Relaxed structures from a DFT study of CH3C(CH)N adsorbed on Si-terminated Mo3Si(110)

They can include metastable forms and reference structures, such as a clean host or a free molecule. Learned potentials proposed many of the starting structures, and made any amorphous part.

A slab (C3H4Mo48NSi24), relaxed in rev-vdW-DF2 with the first 32 atoms held:
80
Lattice="11.9807 0 0 -3.9936 11.2955 0 0 0 22.5" pbc="T T F"
Si 5.99 0 6
Si 9.984 1.412 6
Si 1.997 2.824 6
Si 5.99 4.236 6
Si -1.997 5.648 6
Si 1.997 7.06 6
Si 5.99 8.472 6
Si -1.997 9.884 6
Mo 0.499 0.706 6.865
Mo 3.494 0.706 6.865
Mo -0.499 3.53 6.865
Mo 8.486 3.53 6.865
Mo 4.493 6.354 6.865
Mo 7.488 6.354 6.865
Mo 0.499 9.178 6.865
Mo 3.494 9.178 6.865
Mo 7.987 0.706 7.729
Mo 5.99 2.118 7.729
Mo 3.994 3.53 7.729
Mo 1.997 4.942 7.729
Mo 0 6.354 7.729
Mo -1.997 7.766 7.729
Mo 7.987 9.178 7.729
Mo 5.99 10.589 7.729
Mo 1.498 2.118 8.594
Mo 10.483 2.118 8.594
Mo 6.489 4.942 8.594
Mo 9.485 4.942 8.594
Mo 2.496 7.766 8.594
Mo 5.491 7.766 8.594
Mo -1.498 10.589 8.594
Mo 1.498 10.589 8.594
Si 0.006 0.004 9.424
Si 3.99 1.414 9.442
Si 7.992 2.84 9.442
Si -0.013 4.221 9.441
Si 7.983 7.052 9.425
Si 0.012 8.486 9.445
Si 3.981 9.87 9.437
Si 3.996 5.646 9.457
Mo 9.422 0.619 10.319
Mo 6.538 0.793 10.308
Mo 2.536 3.606 10.318
Mo 1.466 6.268 10.315
Mo -1.443 6.444 10.315
Mo -2.557 9.095 10.318
Mo 6.546 9.269 10.322
Mo 5.437 3.466 10.353
Mo 5.997 6.38 11.115
Mo 1.973 0.696 11.156
Mo -0.039 2.081 11.157
Mo 9.974 3.527 11.159
Mo 8.003 4.968 11.159
Mo 3.99 7.778 11.165
Mo 1.989 9.182 11.171
Mo -0.005 10.6 11.17
Mo 4.379 2.05 12.113
Mo 7.541 2.175 12.097
Mo 0.434 4.875 12.067
Mo 8.438 7.702 12.108
Mo -0.453 7.823 12.11
Mo 4.434 10.522 12.107
Mo 7.523 10.652 12.107
Mo 3.606 5.07 12.184
Si 6.017 0.094 12.689
Si 9.911 1.336 12.698
Si 1.894 2.865 12.692
Si 6.1 4.207 12.741
Si -1.947 5.717 12.692
Si 1.958 6.98 12.705
Si 6.028 8.53 12.688
Si -2.045 9.816 12.688
N 3.419 3.137 13.609
C 5.002 4.838 14.108
C 3.778 4.221 14.405
H 5.292 5.717 14.692
H 1.838 4.476 15.308
C 2.901 4.58 15.57
H 3.09 5.607 15.907
H 3.115 3.891 16.404

A slab (C3H4Mo48NSi24), relaxed in rev-vdW-DF2 with the first 32 atoms held:
80
Lattice="11.9807 0 0 -3.9936 11.2955 0 0 0 22.5" pbc="T T F"
Si 5.99 0 6
Si 9.984 1.412 6
Si 1.997 2.824 6
Si 5.99 4.236 6
Si -1.997 5.648 6
Si 1.997 7.06 6
Si 5.99 8.472 6
Si -1.997 9.884 6
Mo 0.499 0.706 6.865
Mo 3.494 0.706 6.865
Mo -0.499 3.53 6.865
Mo 8.486 3.53 6.865
Mo 4.493 6.354 6.865
Mo 7.488 6.354 6.865
Mo 0.499 9.178 6.865
Mo 3.494 9.178 6.865
Mo 7.987 0.706 7.729
Mo 5.99 2.118 7.729
Mo 3.994 3.53 7.729
Mo 1.997 4.942 7.729
Mo 0 6.354 7.729
Mo -1.997 7.766 7.729
Mo 7.987 9.178 7.729
Mo 5.99 10.589 7.729
Mo 1.498 2.118 8.594
Mo 10.483 2.118 8.594
Mo 6.489 4.942 8.594
Mo 9.485 4.942 8.594
Mo 2.496 7.766 8.594
Mo 5.491 7.766 8.594
Mo -1.498 10.589 8.594
Mo 1.498 10.589 8.594
Si 3.979 1.397 9.44
Si 7.999 2.833 9.438
Si -0.006 4.221 9.434
Si 3.994 5.655 9.433
Si 7.973 7.047 9.431
Si 0.011 8.484 9.44
Si 3.989 9.866 9.428
Si -3.987 11.293 9.441
Mo 9.463 0.617 10.33
Mo 6.558 0.775 10.309
Mo 5.418 3.449 10.309
Mo 2.543 3.607 10.324
Mo 1.438 6.269 10.322
Mo -1.436 6.435 10.321
Mo -2.55 9.103 10.302
Mo 6.547 9.248 10.354
Mo 1.962 0.69 11.178
Mo -0.02 2.114 11.181
Mo 9.986 3.565 11.156
Mo 7.979 4.944 11.154
Mo 5.975 6.341 11.156
Mo 3.963 7.759 11.154
Mo 1.987 9.191 11.171
Mo 0 10.603 11.15
Mo 8.456 7.684 12.042
Mo 4.441 2.059 12.104
Mo 7.509 2.222 12.071
Mo 0.448 4.885 12.114
Mo 3.525 5.008 12.106
Mo -0.454 7.849 12.109
Mo 4.454 10.506 12.102
Mo 7.52 10.591 12.273
Si 6.036 0.08 12.697
Si 9.873 1.503 12.722
Si 2.025 2.881 12.694
Si 5.917 4.18 12.688
Si -1.951 5.732 12.695
Si 1.929 6.995 12.697
Si 5.921 8.392 12.721
Si -2.007 9.828 12.687
N 5.85 11.248 13.617
C 6.92 9.184 14.103
C 6.74 10.558 14.418
H 7.624 8.625 14.73
H -0.264 0.993 15.235
C 7.431 11.273 15.542
H -3.656 10.727 15.871
H 10.735 0.071 16.398
